Relaxed structures from a DFT study of these cases:
- trimethylaluminium adsorbed on a full inhibitor layer of bis(dimethylamino)dimethylsilane (bound by SiMe2(NMe2)2 + H* → SiC4H12N* + C2H7N; 2.1 per nm²) on amorphous SiO2 with 4.1 OH per nm²
- the reaction O-H* + AlMe3 → O-AlMe2* + CH4 (AlMe3 = trimethylaluminium) at a full inhibitor layer of bis(dimethylamino)dimethylsilane (bound by SiMe2(NMe2)2 + H* → SiC4H12N* + C2H7N; 2.1 per nm²) on amorphous SiO2 with 4.1 OH per nm²
- the reaction O-[C4H12NSi]* + AlMe3 → O-AlMe2* + [C4H12NSi]Me (AlMe3 = trimethylaluminium) at a full inhibitor layer of bis(dimethylamino)dimethylsilane (bound by SiMe2(NMe2)2 + H* → SiC4H12N* + C2H7N; 2.1 per nm²) on amorphous SiO2 with 4.1 OH per nm²
- trimethylaluminium adsorbed on a full inhibitor layer of bis(dimethylamino)dimethylsilane (bound by SiMe2(NMe2)2 + H* → SiC4H12N* + C2H7N; 2.1 per nm²), less one molecule per cell, on amorphous SiO2 with 4.1 OH per nm²
- the reaction O-H* + AlMe3 → O-AlMe2* + CH4 (AlMe3 = trimethylaluminium) at a full inhibitor layer of bis(dimethylamino)dimethylsilane (bound by SiMe2(NMe2)2 + H* → SiC4H12N* + C2H7N; 2.1 per nm²), less one molecule per cell, on amorphous SiO2 with 4.1 OH per nm²
- the reaction O-[C4H12NSi]* + AlMe3 → O-AlMe2* + [C4H12NSi]Me (AlMe3 = trimethylaluminium) at a full inhibitor layer of bis(dimethylamino)dimethylsilane (bound by SiMe2(NMe2)2 + H* → SiC4H12N* + C2H7N; 2.1 per nm²), less one molecule per cell, on amorphous SiO2 with 4.1 OH per nm²

They can include metastable forms and reference structures, such as a clean host or a free molecule. Learned potentials proposed many of the starting structures, and made any amorphous part.

A slab (AlC14H50N3O60Si32), relaxed in r2SCAN+rVV10 with the first 34 atoms held:
160
Lattice="12.0481 0 0 -0.1842 12.0409 0 0 0 30" pbc="T T F"
H 6.495 8.504 6
H 1.397 2.37 6.221
H 5.891 4.253 6.189
H 11.44 11.547 6.235
O 0.269 11.591 6.618
O 0.771 2.226 6.933
O 8.161 3.645 7.092
H 10.633 4.226 7.212
Si 6.606 3.958 7.436
Si 6.571 8.685 7.449
Si 0.771 0.764 7.654
O 7.192 10.182 7.744
H 2.94 4.14 7.884
Si 9.444 3.98 8.027
O 5.941 2.668 8.148
O 7.549 7.546 8.092
O 5.076 8.57 8.086
O 2.237 0.405 8.21
O 6.488 5.182 8.481
O 9.145 0.083 8.704
O 11.695 0.874 8.784
O 9.067 5.368 8.81
O 3.884 10.753 8.875
O 9.703 2.679 8.951
Si 7.654 6.183 8.968
Si 7.948 10.878 9.001
Si 3.326 0.06 9.346
Si 10.2 1.178 9.301
Si 4.285 9.267 9.312
O 8.806 9.659 9.647
O 2.968 8.441 9.835
O 6.863 11.426 10.101
O 5.329 9.28 10.562
O 2.308 11.819 10.685
Si 3.014 4.31 9.33
O 3.011 5.903 9.487
O 4.473 1.165 9.663
Si 5.362 2.517 9.662
O 4.378 3.746 9.99
O 1.791 3.62 10.139
O 7.311 6.466 10.521
Si 2.84 7.032 10.6
O 6.557 2.644 10.769
O 10.346 1.086 10.9
Si 9.195 9.489 11.221
O 1.408 6.788 11.333
O 10.67 10.043 11.498
O 11.752 3.264 11.569
O 4.124 7.053 11.607
Si 1.324 3.325 11.662
O 9.016 7.972 11.729
Si 7.103 11.486 11.714
O 9.077 3.171 11.827
Si 10.492 2.327 11.926
Si 4.968 8.42 11.928
O 7.958 0.869 12.026
Si 7.61 2.434 11.981
Si 7.666 7.104 11.959
Si 2 0.306 12.123
O 8.166 10.357 12.099
O 2.002 1.937 12.173
O 0.3 11.876 12.323
O 6.404 7.976 12.524
O 1.742 4.568 12.65
O 5.867 11.333 12.743
Si 1.196 6.103 12.802
Si 11.434 10.64 12.79
O 3.993 9.282 12.881
O 7.961 5.973 13.055
O 0.327 9.406 13.254
O 2.725 11.634 13.253
O 10.746 1.811 13.42
O 7.093 2.812 13.465
O 11.759 6.038 13.466
H 9.316 3.89 13.62
O 1.949 7.19 13.766
H 4.861 5.571 13.894
O 10.419 11.252 13.914
Si 3.356 10.316 13.961
Si 1.152 8.516 14.327
Si 5.938 11.359 14.399
Si 10.287 0.71 14.518
O 9.286 4.254 14.514
Si 8.559 5.711 14.537
H 2.597 2.176 14.628
H 4.954 4.034 14.749
O 8.725 1.026 14.795
Si 7.366 1.925 14.832
H 0.857 2.454 14.828
O 6.164 0.852 14.9
C 4.729 5.095 14.87
O 9.709 6.795 14.92
O 2.288 9.513 14.893
O 4.523 10.793 14.942
Si 11.303 6.523 14.979
O 7.129 10.472 14.977
H 3.674 5.192 15.141
O 0.03 7.927 15.332
H 5.975 8.238 15.308
C 1.796 2.305 15.363
O 7.417 5.724 15.662
O 11.088 0.924 15.88
H 2.014 3.229 15.918
O 11.721 5.469 16.119
Si 5.82 5.911 16.125
H 3.809 0.888 16.234
N 1.722 1.133 16.217
O 7.232 2.824 16.154
H 7.636 3.699 16.16
C 5.533 7.753 16.183
H 4.467 7.992 16.194
H -0.132 10.249 16.294
H 9.783 9.117 16.47
Al 7.455 10.168 16.644
H 9.887 3.86 16.757
Si 0.259 0.576 16.936
C 2.968 0.906 16.934
H 4.554 3.528 17.046
H 8.645 7.96 17.119
H 5.96 8.183 17.097
C 8.929 9.016 17.142
C 0.154 10.782 17.201
H 2.766 11.984 17.448
H 1.152 10.438 17.478
H 2.409 5.265 17.6
H 5.339 11.226 17.625
H 3.174 1.686 17.683
N 5.588 5.243 17.679
C 9.636 3.999 17.807
Si -0.051 5.539 17.757
H 6.914 0.213 17.902
H 1.635 3.699 17.901
C 5.019 3.934 17.943
H 8.681 4.543 17.875
C 6.397 11.209 17.902
H 0.909 7.814 17.957
H 11.514 10.466 17.988
C 1.596 4.763 18.134
H 11.199 7.871 18.068
H 9.474 3.005 18.243
H 9.263 9.243 18.159
H 5.784 3.219 18.271
C 0.033 7.299 18.356
H 11.765 2.476 18.463
N 10.695 4.701 18.494
C 11.89 1.396 18.554
H 6.696 6.762 18.636
H 4.252 4.003 18.723
C 6.173 5.833 18.868
H 6.475 10.846 18.93
H 10.969 0.98 18.971
H 1.805 4.869 19.203
H 0.641 1.21 19.279
H 6.902 5.154 19.33
H 0.106 7.323 19.447
H 5.404 6.053 19.62
C 10.517 4.739 19.929
H 9.596 5.271 20.211
H 10.456 3.724 20.345
H 11.353 5.245 20.416

A slab (C12H45N3O60Si32), relaxed in r2SCAN+rVV10 with the first 34 atoms held:
152
Lattice="12.0481 0 0 -0.1842 12.0409 0 0 0 27.5" pbc="T T F"
H 6.495 8.504 6
H 1.397 2.37 6.221
H 5.891 4.253 6.189
H 11.44 11.547 6.235
O 0.269 11.591 6.618
O 0.771 2.226 6.933
O 8.161 3.645 7.092
H 10.633 4.226 7.212
Si 6.606 3.958 7.436
Si 6.571 8.685 7.449
Si 0.771 0.764 7.654
O 7.192 10.182 7.743
H 2.94 4.14 7.884
Si 9.444 3.98 8.027
O 5.941 2.668 8.148
O 7.549 7.546 8.092
O 5.076 8.57 8.086
O 2.237 0.405 8.21
O 6.488 5.182 8.481
O 9.145 0.083 8.704
O 11.695 0.874 8.784
O 9.067 5.368 8.81
O 3.884 10.753 8.875
O 9.703 2.679 8.951
Si 7.654 6.183 8.968
Si 7.948 10.878 9
Si 3.326 0.06 9.347
Si 10.2 1.178 9.301
Si 4.285 9.267 9.312
O 8.806 9.659 9.647
O 2.968 8.441 9.835
O 6.863 11.426 10.101
O 5.329 9.28 10.562
O 2.308 11.819 10.685
Si 3.006 4.294 9.333
O 3.019 5.891 9.464
O 4.475 1.161 9.662
Si 5.364 2.516 9.666
O 4.372 3.738 9.991
O 1.79 3.607 10.164
O 7.3 6.47 10.513
Si 2.858 7.021 10.574
O 6.538 2.642 10.791
O 10.356 1.101 10.904
Si 9.189 9.473 11.214
O 1.422 6.788 11.29
O 10.679 10.003 11.448
O 11.737 3.257 11.607
O 4.141 7.037 11.582
Si 1.304 3.313 11.686
O 9.005 7.964 11.738
Si 7.099 11.494 11.707
O 9.052 3.16 11.822
Si 4.98 8.402 11.918
O 7.97 0.863 11.994
Si 10.461 2.335 11.964
Si 7.606 2.43 11.996
Si 7.668 7.07 11.958
Si 2.008 0.297 12.131
O 8.16 10.349 12.111
O 1.989 1.928 12.223
O 0.314 11.837 12.319
O 6.41 7.954 12.526
O 1.713 4.573 12.658
Si 1.177 6.114 12.748
Si 11.455 10.584 12.736
O 5.864 11.359 12.748
O 4.001 9.26 12.872
O 7.977 5.909 13.015
O 0.349 9.355 13.202
O 11.707 6.151 13.315
O 2.735 11.615 13.264
O 10.753 1.751 13.438
O 7.04 2.714 13.491
O 1.952 7.155 13.749
H 4.774 5.989 13.806
O 10.396 11.157 13.837
Si 3.361 10.283 13.956
H 5.096 4.299 14.175
Si 1.158 8.484 14.303
H 7.854 10.18 14.322
Si 5.927 11.306 14.405
Si 10.263 0.605 14.464
Si 8.529 5.747 14.532
C 4.738 5.242 14.6
O 8.684 0.859 14.679
O 9.232 4.303 14.686
Si 7.382 1.818 14.832
O 9.679 6.873 14.811
H 3.688 5.118 14.871
Si 11.259 6.557 14.851
O 2.28 9.489 14.878
O 7.098 10.312 14.904
O 6.167 0.764 15.002
O 4.529 10.727 14.957
O 0.032 7.908 15.31
H 8.891 3.771 15.427
H 1.982 3.447 15.465
O 7.344 5.99 15.586
O 11.007 0.719 15.881
H 0.523 2.562 15.934
O 11.635 5.4 15.876
Si 5.782 5.776 16.03
O 7.583 2.74 16.129
H 5.244 8.166 16.082
H 1.204 11.915 16.205
C 1.316 3.217 16.303
H 10.791 9.686 16.277
H 4.259 3.304 16.401
H 6.884 3.427 16.464
H 2.534 6.189 16.599
H 9.121 10.186 16.556
C 5.279 7.369 16.83
H 1.885 2.646 17.042
Si 0.568 4.758 17.02
C 10.134 10.211 16.97
N 5.875 4.42 17.161
H 4.305 7.322 17.318
C 1.365 11.699 17.263
Si 10.684 11.952 17.328
C 4.726 3.536 17.356
H 1.614 10.632 17.362
C 1.871 6.016 17.45
H 2.427 0.231 17.585
H 9.83 5.248 17.597
H 6.023 7.667 17.573
H 1.4 6.968 17.708
H 8.745 1.024 17.825
H 5.064 2.595 17.803
H 10.115 9.637 17.901
N 0.382 0.035 18.039
H 9.716 3.53 17.999
H 3.969 3.974 18.016
C 10.159 4.488 18.307
H 7.4 5.372 18.256
H 2.487 5.709 18.299
C 9.595 0.7 18.431
N 11.605 4.465 18.377
C 6.558 4.7 18.427
H 6.948 3.77 18.853
H 9.967 1.57 18.971
H 5.884 5.161 19.159
H 9.037 12.019 19.161
H 11.941 2.581 19.322
H 9.743 4.745 19.29
C 0.088 3.654 19.456
H 1.173 3.779 19.526
C 0.383 11.841 19.456
H 0.595 10.785 19.686
H 1.41 0.391 19.835
H 11.727 0.094 20.017
H 11.711 3.965 20.418

A slab (AlC15H54N3O60Si32), relaxed in r2SCAN+rVV10 with the first 34 atoms held:
165
Lattice="12.0481 0 0 -0.1842 12.0409 0 0 0 30" pbc="T T F"
H 6.495 8.504 6
H 1.397 2.37 6.221
H 5.891 4.253 6.189
H 11.44 11.547 6.235
O 0.269 11.591 6.618
O 0.771 2.226 6.933
O 8.161 3.645 7.092
H 10.633 4.226 7.212
Si 6.606 3.958 7.436
Si 6.571 8.685 7.449
Si 0.771 0.764 7.654
O 7.192 10.182 7.744
H 2.94 4.14 7.884
Si 9.444 3.98 8.027
O 5.941 2.668 8.148
O 7.549 7.546 8.092
O 5.076 8.57 8.086
O 2.237 0.405 8.21
O 6.488 5.182 8.481
O 9.145 0.083 8.704
O 11.695 0.874 8.784
O 9.067 5.368 8.81
O 3.884 10.753 8.875
O 9.703 2.679 8.951
Si 7.654 6.183 8.968
Si 7.948 10.878 9.001
Si 3.326 0.06 9.346
Si 10.2 1.178 9.301
Si 4.285 9.267 9.312
O 8.806 9.659 9.647
O 2.968 8.441 9.835
O 6.863 11.426 10.101
O 5.329 9.28 10.562
O 2.308 11.819 10.685
Si 2.995 4.299 9.34
O 2.971 5.892 9.501
O 4.474 1.167 9.666
Si 5.363 2.524 9.668
O 4.372 3.749 9.987
O 1.79 3.593 10.174
O 7.287 6.482 10.503
Si 2.831 7.033 10.607
O 6.543 2.661 10.794
O 10.377 1.105 10.904
Si 9.203 9.472 11.208
O 1.416 6.795 11.374
O 10.702 9.991 11.413
O 4.133 7.053 11.59
Si 1.328 3.316 11.707
O 11.761 3.253 11.657
O 9.011 7.965 11.727
Si 7.115 11.496 11.703
O 9.081 3.151 11.838
Si 7.671 7.073 11.946
Si 4.985 8.409 11.921
O 7.987 0.868 11.961
Si 10.487 2.318 11.987
Si 7.627 2.434 11.984
Si 2.025 0.307 12.131
O 8.183 10.358 12.11
O 2.021 1.934 12.237
O 0.329 11.85 12.305
O 6.42 7.962 12.523
O 1.764 4.567 12.677
Si 11.505 10.561 12.688
Si 1.211 6.097 12.843
O 5.888 11.373 12.755
O 4.023 9.278 12.885
O 7.984 5.889 12.97
O 0.448 9.35 13.096
O 2.76 11.639 13.262
O 10.781 1.706 13.457
O 7.075 2.695 13.493
O 11.789 6.043 13.525
H 4.685 6.215 13.75
H 5.212 4.537 13.758
O 1.992 7.17 13.808
O 10.453 11.094 13.814
Si 3.379 10.308 13.96
Si 1.185 8.52 14.281
H 7.82 10.092 14.272
Si 10.294 0.527 14.45
C 4.771 5.326 14.372
Si 5.951 11.298 14.409
Si 8.57 5.766 14.481
O 8.708 0.778 14.62
O 9.36 4.364 14.643
H 3.753 5.027 14.634
O 9.654 6.964 14.716
Si 7.453 1.782 14.81
O 2.283 9.538 14.879
O 7.094 10.26 14.883
O 6.23 0.746 15.03
Si 11.228 6.637 14.97
O 4.54 10.759 14.965
H 8.995 3.793 15.341
O 0.006 8.039 15.262
H 4.786 2.969 15.462
O 7.356 5.904 15.52
H 1.974 3.146 15.646
H 0.275 3.595 15.734
O 10.956 0.583 15.915
Si 5.773 5.689 15.88
O 7.737 2.729 16.083
H 5.702 8.089 16.211
H 10.641 9.51 16.233
C 1.08 3.094 16.272
O 11.456 5.735 16.253
H 0.813 2.044 16.392
H 7.026 3.402 16.384
H 8.954 10.031 16.366
H 1.061 11.736 16.417
C 4.816 3.127 16.539
C 5.256 7.246 16.747
H 4.175 7.385 16.75
H 3.796 3.297 16.881
N 5.712 4.231 16.885
C 9.927 10.035 16.864
H 5.175 2.203 17.001
H 1.842 6.215 17.175
H 3.325 5.281 17.318
Si 10.456 11.755 17.305
H 10.628 3.15 17.393
H 1.292 10.352 17.499
C 1.116 11.437 17.465
H 8.845 1.36 17.754
H 8.642 5.015 17.793
C 2.363 5.48 17.791
H 5.609 7.296 17.78
H 9.816 9.46 17.789
Si 1.397 3.895 17.918
Al 11.042 6 17.945
H 1.991 11.927 17.908
H 8.598 6.759 17.96
H 0.06 8.323 18.057
N -0.097 11.829 18.172
C 9.25 0.493 18.281
C 5.875 4.342 18.335
C 9.114 5.856 18.306
H 8.253 11.812 18.385
C 10.88 3.203 18.452
H 3.082 2.227 18.647
H 6.526 5.178 18.582
H 6.337 3.429 18.728
N 11.841 4.312 18.691
H 11.313 2.246 18.755
H 4.912 4.479 18.842
H 2.571 5.934 18.761
C 11.912 7.55 18.807
H 9.967 3.383 19.019
C 2.205 2.691 19.1
H 9.534 0.816 19.283
H 1.51 1.882 19.339
H 0.814 7.368 19.315
H 8.888 5.757 19.375
H 11.238 7.997 19.547
C -0.054 11.409 19.563
H 0.094 10.325 19.669
H 2.527 3.16 20.032
H 11.069 11.675 20.078
H 0.775 11.902 20.087
C 11.973 4.507 20.156
H 0.725 5.214 20.372
H 11.04 4.911 20.555
H 0.136 3.559 20.656

A slab (AlC10H39N2O60Si31), relaxed in r2SCAN+rVV10 with the first 34 atoms held:
143
Lattice="12.0481 0 0 -0.1842 12.0409 0 0 0 30" pbc="T T F"
H 6.495 8.504 6
H 1.397 2.37 6.221
H 5.891 4.253 6.189
H 11.44 11.547 6.235
O 0.269 11.591 6.618
O 0.771 2.226 6.933
O 8.161 3.645 7.092
H 10.633 4.226 7.212
Si 6.606 3.958 7.436
Si 6.571 8.685 7.449
Si 0.771 0.764 7.654
O 7.192 10.182 7.744
H 2.94 4.14 7.884
Si 9.444 3.98 8.027
O 5.941 2.668 8.148
O 7.549 7.546 8.092
O 5.076 8.57 8.086
O 2.237 0.405 8.21
O 6.488 5.182 8.481
O 9.145 0.083 8.704
O 11.695 0.874 8.784
O 9.067 5.368 8.81
O 3.884 10.753 8.875
O 9.703 2.679 8.951
Si 7.654 6.183 8.968
Si 7.948 10.878 9.001
Si 3.326 0.06 9.346
Si 10.2 1.178 9.301
Si 4.285 9.267 9.312
O 8.806 9.659 9.647
O 2.968 8.441 9.835
O 6.863 11.426 10.101
O 5.329 9.28 10.562
O 2.308 11.819 10.685
Si 2.994 4.311 9.342
O 2.987 5.903 9.509
O 4.472 1.165 9.662
Si 5.356 2.521 9.662
O 4.367 3.746 9.988
O 1.781 3.638 10.185
O 7.306 6.453 10.517
Si 2.824 7.043 10.613
O 6.539 2.645 10.781
O 10.365 1.094 10.898
Si 9.194 9.464 11.212
O 1.398 6.842 11.357
O 10.686 10.005 11.411
O 11.739 3.256 11.627
O 4.118 7.061 11.612
Si 1.301 3.357 11.713
O 9.012 7.953 11.733
Si 7.118 11.498 11.704
O 9.074 3.171 11.784
Si 4.997 8.405 11.925
O 8.004 0.865 11.968
Si 10.468 2.324 11.955
Si 7.637 2.432 11.953
Si 7.695 7.031 11.968
Si 2.011 0.343 12.117
O 8.16 10.339 12.109
O 2.018 1.975 12.222
O 0.299 11.922 12.285
O 6.419 7.906 12.532
O 1.652 4.632 12.688
Si 11.49 10.618 12.668
Si 1.114 6.176 12.825
O 5.892 11.407 12.76
O 4.059 9.3 12.888
O 8.018 5.839 12.999
O 0.492 9.449 13.051
H 4.981 5.568 13.215
O 2.748 11.663 13.241
O 10.708 1.73 13.429
O 11.658 6.245 13.425
O 7.111 2.724 13.46
O 1.908 7.21 13.826
O 10.407 11.125 13.781
Si 3.38 10.34 13.937
H 5.192 3.995 13.972
C 4.815 5.006 14.135
H 3.734 4.961 14.285
Si 1.15 8.606 14.271
H 7.871 10.19 14.409
Si 5.943 11.347 14.415
Si 10.283 0.554 14.45
Si 8.577 5.778 14.54
O 8.705 0.837 14.704
O 9.544 7.084 14.719
Si 7.429 1.827 14.797
H 0.427 2.544 14.832
Si 11.148 6.828 14.919
O 2.311 9.552 14.861
O 7.073 10.32 14.932
O 6.198 0.81 15.018
O 9.351 4.44 14.978
O 4.532 10.801 14.954
O -0.096 8.226 15.212
H 4.987 8.136 15.368
H 1.157 4.01 15.482
O 7.245 5.963 15.478
Si 5.637 5.825 15.558
C 0.403 3.235 15.672
O 11.043 0.604 15.854
H 8.201 3.52 15.878
O 7.485 2.852 16.053
O 11.419 5.871 16.134
C 4.86 7.382 16.148
H 1.675 0.694 16.24
H 3.889 3.414 16.159
Al 10.796 4.22 16.157
H 3.787 7.279 16.326
H 10.002 9.577 16.27
H 0.74 2.673 16.551
H 2.631 11.438 16.634
H 6.156 3.821 16.654
N 5.486 4.566 16.942
H 5.342 7.781 17.042
H 8.814 10.674 16.985
N 0.62 10.992 17.026
C 1.717 11.944 16.957
C 4.137 3.95 17.072
C 9.82 10.261 17.101
H 3.393 4.726 17.247
Si 11.07 11.631 17.151
H 1.869 9.366 17.444
H 0.165 9.093 17.806
C 0.961 9.836 17.839
H 2.117 0.376 17.932
H 4.139 3.254 17.91
C 9.913 3.88 17.893
H 9.31 2.972 17.967
H 9.826 9.676 18.024
H 9.251 4.728 18.115
H 6.944 5.564 18.097
C 5.977 5.089 18.245
H 5.26 5.811 18.632
C 11.048 0.623 18.683
H 11.679 1.514 18.651
H 10.643 3.842 18.708
H 10.019 0.96 18.818
H 6.084 4.263 18.947
H 1.159 10.098 18.892
H 11.328 0.04 19.565

A slab (AlC11H43N2O60Si31), relaxed in r2SCAN+rVV10 with the first 34 atoms held:
148
Lattice="12.0481 0 0 -0.1842 12.0409 0 0 0 27.5" pbc="T T F"
H 6.495 8.504 6
H 1.397 2.37 6.221
H 5.891 4.253 6.189
H 11.44 11.547 6.235
O 0.269 11.591 6.618
O 0.771 2.226 6.933
O 8.161 3.645 7.092
H 10.633 4.226 7.212
Si 6.606 3.958 7.436
Si 6.571 8.685 7.449
Si 0.771 0.764 7.654
O 7.192 10.182 7.743
H 2.94 4.14 7.884
Si 9.444 3.98 8.027
O 5.941 2.668 8.148
O 7.549 7.546 8.092
O 5.076 8.57 8.086
O 2.237 0.405 8.21
O 6.488 5.182 8.481
O 9.145 0.083 8.704
O 11.695 0.874 8.784
O 9.067 5.368 8.81
O 3.884 10.753 8.875
O 9.703 2.679 8.951
Si 7.654 6.183 8.968
Si 7.948 10.878 9
Si 3.326 0.06 9.347
Si 10.2 1.178 9.301
Si 4.285 9.267 9.312
O 8.806 9.659 9.647
O 2.968 8.441 9.835
O 6.863 11.426 10.101
O 5.329 9.28 10.562
O 2.308 11.819 10.685
Si 3.016 4.295 9.332
O 2.998 5.888 9.491
O 4.473 1.164 9.662
Si 5.366 2.515 9.664
O 4.389 3.749 9.989
O 1.81 3.571 10.137
O 7.319 6.46 10.522
Si 2.838 7.03 10.591
O 6.555 2.625 10.777
O 10.339 1.071 10.899
Si 9.195 9.485 11.222
O 1.395 6.816 11.304
O 11.742 3.254 11.533
O 10.66 10.051 11.516
O 4.124 7.046 11.596
Si 1.312 3.312 11.659
O 9.017 7.971 11.737
Si 7.084 11.484 11.705
O 9.065 3.152 11.826
Si 10.488 2.318 11.92
Si 4.979 8.401 11.92
O 7.946 0.851 12.044
Si 7.599 2.421 11.999
Si 7.673 7.087 11.965
Si 2.022 0.293 12.144
O 8.144 10.345 12.108
O 1.976 1.926 12.218
O 0.346 11.807 12.385
O 6.416 7.975 12.514
O 1.709 4.588 12.609
O 5.831 11.323 12.72
Si 1.169 6.126 12.766
Si 11.413 10.618 12.835
O 4.026 9.266 12.895
O 7.954 5.964 13.065
O 0.226 9.345 13.339
O 2.8 11.635 13.259
O 10.767 1.807 13.402
O 11.723 6.099 13.402
O 7.073 2.789 13.48
H 9.334 3.891 13.556
O 1.938 7.189 13.744
O 10.366 11.257 13.909
Si 3.367 10.287 13.957
H 7.947 10.254 14.257
Si 1.13 8.48 14.37
Si 5.984 11.311 14.368
Si 10.319 0.73 14.537
O 9.339 4.24 14.457
Si 8.579 5.673 14.536
O 8.752 1.053 14.8
H 4.68 5.495 14.842
H 4.911 7.24 14.822
O 7.17 10.326 14.823
O 6.217 0.774 14.899
Si 7.373 1.911 14.854
H 1.267 2.992 14.935
O 9.691 6.809 14.912
O 2.269 9.52 14.864
Si 11.278 6.492 14.951
O 4.576 10.707 14.989
H 2.396 4.309 15.288
O 0.079 7.822 15.412
C 4.77 6.379 15.479
C 1.754 3.549 15.739
O 7.46 5.573 15.671
O 11.226 0.861 15.838
O 11.576 5.311 15.976
H 3.824 6.521 16.003
H 7.327 3.776 16.082
H 3.663 1.167 16.185
O 7.212 2.815 16.161
H 11.303 1.742 16.325
H 2.394 2.847 16.275
H 7.104 8.512 16.443
H 2.197 0.25 16.57
Si 6.228 6.223 16.62
Si 0.487 4.304 16.847
C 3.216 0.472 16.903
H 9.664 3.999 17.057
H 4.066 4.417 17.112
H 3.868 8.407 17.09
Al 4.236 10.979 17.127
C 6.909 7.817 17.263
H 6.878 10.901 17.301
N 11.487 3.022 17.435
H 2.407 9.215 17.643
H 6.438 0.464 17.682
H 5.149 3.14 17.686
C 3.5 9.241 17.692
C 10.121 3.38 17.825
H 7.856 7.664 17.787
C 6.044 11.434 17.763
H 3.137 1.016 17.853
H 9.517 2.474 17.928
C 4.801 4.163 17.875
N 5.896 5.112 17.868
H 1.817 6.12 17.87
H 6.215 8.303 17.95
H 1.087 1.929 18.176
C 1.211 5.289 18.244
C 0.068 2.186 18.467
H 11.559 1.252 18.573
H 3.784 9.023 18.728
H 7.28 3.812 18.794
H 10.092 3.918 18.783
H 4.292 4.175 18.847
H 7.71 5.531 18.848
H 6.088 11.184 18.832
H 1.849 4.679 18.886
C 6.877 4.828 18.9
H 0.42 5.718 18.865
H 0.092 2.688 19.443
H 6.431 4.911 19.899

A slab (AlC11H43N2O60Si31), relaxed in r2SCAN+rVV10 with the first 34 atoms held:
148
Lattice="12.0481 0 0 -0.1842 12.0409 0 0 0 27.5" pbc="T T F"
H 6.495 8.504 6
H 1.397 2.37 6.221
H 5.891 4.253 6.189
H 11.44 11.547 6.235
O 0.269 11.591 6.618
O 0.771 2.226 6.933
O 8.161 3.645 7.092
H 10.633 4.226 7.212
Si 6.606 3.958 7.436
Si 6.571 8.685 7.449
Si 0.771 0.764 7.654
O 7.192 10.182 7.743
H 2.94 4.14 7.884
Si 9.444 3.98 8.027
O 5.941 2.668 8.148
O 7.549 7.546 8.092
O 5.076 8.57 8.086
O 2.237 0.405 8.21
O 6.488 5.182 8.481
O 9.145 0.083 8.704
O 11.695 0.874 8.784
O 9.067 5.368 8.81
O 3.884 10.753 8.875
O 9.703 2.679 8.951
Si 7.654 6.183 8.968
Si 7.948 10.878 9
Si 3.326 0.06 9.347
Si 10.2 1.178 9.301
Si 4.285 9.267 9.312
O 8.806 9.659 9.647
O 2.968 8.441 9.835
O 6.863 11.426 10.101
O 5.329 9.28 10.562
O 2.308 11.819 10.685
Si 3.017 4.296 9.331
O 3.017 5.89 9.482
O 4.475 1.161 9.664
Si 5.365 2.515 9.661
O 4.384 3.744 9.993
O 1.806 3.58 10.139
O 7.29 6.476 10.509
Si 2.85 7.027 10.587
O 6.561 2.637 10.761
O 10.351 1.085 10.899
Si 9.203 9.477 11.219
O 1.409 6.794 11.296
O 10.673 10.026 11.518
O 11.753 3.265 11.562
O 4.132 7.045 11.598
Si 1.324 3.309 11.665
O 9.01 7.963 11.721
Si 7.116 11.483 11.71
O 9.072 3.168 11.819
Si 10.49 2.331 11.925
Si 7.655 7.097 11.949
Si 4.969 8.414 11.925
O 7.959 0.865 12.009
Si 7.608 2.432 11.978
Si 2 0.284 12.138
O 8.174 10.348 12.115
O 1.977 1.918 12.215
O 0.316 11.813 12.366
O 6.412 7.994 12.519
O 1.759 4.574 12.618
Si 1.201 6.109 12.762
Si 11.41 10.61 12.838
O 5.913 11.296 12.783
O 3.991 9.28 12.869
O 7.935 5.946 13.017
O 2.745 11.62 13.263
O 10.748 1.81 13.411
O 7.066 2.796 13.449
O 11.762 6.052 13.396
O 0.231 9.349 13.359
H 9.268 3.921 13.593
O 1.961 7.183 13.733
O 10.36 11.254 13.914
Si 3.349 10.284 13.968
H 5.355 4.694 14.065
Si 1.14 8.464 14.372
Si 5.893 11.399 14.422
Si 10.273 0.726 14.527
O 9.266 4.282 14.49
Si 8.556 5.742 14.507
H 4.458 3.28 14.627
H 4.703 7.107 14.647
H 7.916 10.356 14.636
O 8.692 1.024 14.74
H 3.721 4.894 14.715
Si 7.361 1.952 14.848
C 4.658 4.338 14.826
O 9.72 6.841 14.804
O 6.133 0.873 14.902
H 0.701 2.75 14.92
Si 11.283 6.467 14.927
O 2.271 9.494 14.89
O 4.526 10.759 14.952
O 7.101 10.504 15.136
H 2.104 3.769 15.246
O 0.104 7.775 15.407
O 7.434 5.924 15.615
H 5.58 8.325 15.588
C 1.332 3.161 15.712
C 5.013 7.396 15.654
O 11.117 0.878 15.868
O 11.52 5.286 15.969
O 7.31 2.88 16.13
H 1.819 2.32 16.208
H 6.539 3.547 16.156
N 5.241 4.499 16.161
H 4.108 7.607 16.229
H 11.021 1.728 16.403
Si 6.018 6.048 16.428
H 9.716 9.336 16.521
H 8.565 8.03 16.739
Si 0.26 4.152 16.849
H 4.347 2.79 16.98
H 9.403 4.197 17.116
C 8.862 9.006 17.125
C 4.442 3.858 17.202
Al 7.453 10.372 17.222
H 3.438 4.281 17.276
H 9.216 0.408 17.417
N 11.122 3.049 17.521
H 4.896 10.664 17.599
H 7.548 0.911 17.708
C 8.259 0.091 17.836
H 1.796 5.844 17.804
H 5.276 8.966 17.831
C 9.835 3.623 17.932
C 5.667 9.976 17.958
H 9.262 8.84 18.133
H 9.139 2.817 18.172
H 4.937 3.958 18.167
C 1.133 5.076 18.209
C 6.384 6.248 18.227
H 0.579 1.776 18.293
H 6.998 7.138 18.376
C 11.668 2.203 18.593
H 6.943 5.386 18.603
H 10.982 1.375 18.788
H 9.942 4.269 18.816
H 0.389 5.59 18.825
H 5.48 6.364 18.827
H 1.719 4.43 18.865
H 8.227 12.023 18.919
H 5.743 10.149 19.04
H 11.808 2.762 19.528
